Relaxed crystal structures

ScTi2N (Cmmm), relaxed in r2SCAN:
{"group": "Cmmm", "cell": {"a": 4.588, "b": 8.675, "c": 3.039}, "sites": [["Sc", "2a", 0, 0, 0], ["Ti", "4j", 0, 0.3415, 0.5], ["N", "2b", 0.5, 0, 0]]}

Ti3B2N2 (R-3m), relaxed in r2SCAN:
{"group": "R-3m", "cell": {"a": 2.994, "c": 24.538}, "sites": [["Ti", "3a", 0, 0, 0], ["Ti", "6c", 0, 0, 0.4337], ["N", "6c", 0, 0, 0.2849], ["B", "6c", 0, 0, 0.1653]]}

MgTi2CN2 (P-3m1), relaxed in r2SCAN:
{"group": "P-3m1", "cell": {"a": 3.027, "c": 7.499}, "sites": [["Mg", "1a", 0, 0, 0], ["N", "2d", "1/3", "2/3", 0.1791], ["Ti", "2d", "1/3", "2/3", 0.6707], ["C", "1b", 0, 0, 0.5]]}

MgTaCN (P4/mmm), relaxed in r2SCAN:
{"group": "P4/mmm", "cell": {"a": 3.123, "c": 4.331}, "sites": [["Mg", "1a", 0, 0, 0], ["N", "1c", 0.5, 0.5, 0], ["Ta", "1d", 0.5, 0.5, 0.5], ["C", "1b", 0, 0, 0.5]]}

MgScTi2CN3 (P4/mmm), relaxed in r2SCAN:
{"group": "P4/mmm", "cell": {"a": 4.336, "c": 4.338}, "sites": [["Mg", "1a", 0, 0, 0], ["Sc", "1c", 0.5, 0.5, 0], ["Ti", "2e", 0, 0.5, 0.5], ["C", "1d", 0.5, 0.5, 0.5], ["N", "2f", 0, 0.5, 0], ["N", "1b", 0, 0, 0.5]]}

MgTi3C2N2 (R-3m), relaxed in r2SCAN:
{"group": "R-3m", "cell": {"a": 3.033, "c": 30.036}, "sites": [["Mg", "3a", 0, 0, 0], ["Ti", "3b", 0, 0, 0.5], ["Ti", "6c", 0, 0, 0.2511], ["C", "6c", 0, 0, 0.1248], ["N", "6c", 0, 0, 0.378]]}

MgHf3C2N2 (R-3m), relaxed in r2SCAN:
{"group": "R-3m", "cell": {"a": 3.234, "c": 31.513}, "sites": [["Mg", "3a", 0, 0, 0], ["Hf", "3b", 0, 0, 0.5], ["Hf", "6c", 0, 0, 0.253], ["C", "6c", 0, 0, 0.1237], ["N", "6c", 0, 0, 0.3758]]}

MgScTi2CN3 (R3m), relaxed in r2SCAN:
{"group": "R3m", "cell": {"a": 3.063, "c": 30.45}, "sites": [["Mg", "3a", 0, 0, 0], ["N", "3a", 0, 0, 0.3749], ["Ti", "3a", 0, 0, 0.7462], ["C", "3a", 0, 0, 0.1205], ["Sc", "3a", 0, 0, 0.4984], ["N", "3a", 0, 0, 0.8786], ["Ti", "3a", 0, 0, 0.2512], ["N", "3a", 0, 0, 0.62]]}

Mg2HfTi2CN4 (R3m), relaxed in r2SCAN:
{"group": "R3m", "cell": {"a": 3.086, "c": 37.891}, "sites": [["Mg", "3a", 0, 0, 0], ["N", "3a", 0, 0, 0.7021], ["Ti", "3a", 0, 0, 0.3979], ["C", "3a", 0, 0, 0.0983], ["Hf", "3a", 0, 0, 0.8016], ["N", "3a", 0, 0, 0.501], ["Mg", "3a", 0, 0, 0.2031], ["N", "3a", 0, 0, 0.9051], ["Ti", "3a", 0, 0, 0.6015], ["N", "3a", 0, 0, 0.2979]]}

Mg2HfTi2CN4 (R3m), relaxed in PBEsol:
{"group": "R3m", "cell": {"a": 3.07, "c": 37.782}, "sites": [["Mg", "3a", 0, 0, 0], ["N", "3a", 0, 0, 0.7022], ["Ti", "3a", 0, 0, 0.398], ["C", "3a", 0, 0, 0.0982], ["Hf", "3a", 0, 0, 0.8016], ["N", "3a", 0, 0, 0.501], ["Mg", "3a", 0, 0, 0.2032], ["N", "3a", 0, 0, 0.9053], ["Ti", "3a", 0, 0, 0.6016], ["N", "3a", 0, 0, 0.2979]]}

Mg2HfTi2CN4 (R-3m), relaxed in r2SCAN:
{"group": "R-3m", "cell": {"a": 3.093, "c": 37.82}, "sites": [["C", "3a", 0, 0, 0], ["Ti", "6c", 0, 0, 0.2997], ["N", "6c", 0, 0, 0.3963], ["Mg", "6c", 0, 0, 0.0983], ["N", "6c", 0, 0, 0.1994], ["Hf", "3b", 0, 0, 0.5]]}

Mg2HfTi2CN4 (Immm), relaxed in r2SCAN:
{"group": "Immm", "cell": {"a": 3.079, "b": 15.468, "c": 4.383}, "sites": [["Hf", "2a", 0, 0, 0], ["C", "2c", 0.5, 0.5, 0], ["Ti", "4g", 0, 0.3938, 0], ["Mg", "4g", 0, 0.2033, 0], ["N", "4h", 0, 0.4005, 0.5], ["N", "4h", 0, 0.192, 0.5]]}

MgZr2TiC2N2 (R-3m), relaxed in r2SCAN:
{"group": "R-3m", "cell": {"a": 3.207, "c": 31.139}, "sites": [["Mg", "3a", 0, 0, 0], ["Ti", "3b", 0, 0, 0.5], ["Zr", "6c", 0, 0, 0.2511], ["C", "6c", 0, 0, 0.1271], ["N", "6c", 0, 0, 0.3761]]}

MgTi3C2N2 (R-3m), relaxed in r2SCAN:
{"group": "R-3m", "cell": {"a": 3.035, "c": 59.969}, "sites": [["Ti", "3a", 0, 0, 0], ["N", "6c", 0, 0, 0.3144], ["Mg", "6c", 0, 0, 0.3747], ["N", "6c", 0, 0, 0.0638], ["Ti", "6c", 0, 0, 0.2508], ["C", "6c", 0, 0, 0.4372], ["Ti", "6c", 0, 0, 0.1248], ["C", "6c", 0, 0, 0.1876], ["Ti", "3b", 0, 0, 0.5]]}

MgTi3C2N2 (I4/mmm), relaxed in r2SCAN:
{"group": "I4/mmm", "cell": {"a": 4.275, "c": 8.686}, "sites": [["Mg", "2a", 0, 0, 0], ["Ti", "2b", 0, 0, 0.5], ["Ti", "4d", 0, 0.5, 0.25], ["N", "4c", 0, 0.5, 0], ["C", "4e", 0, 0, 0.2594]]}
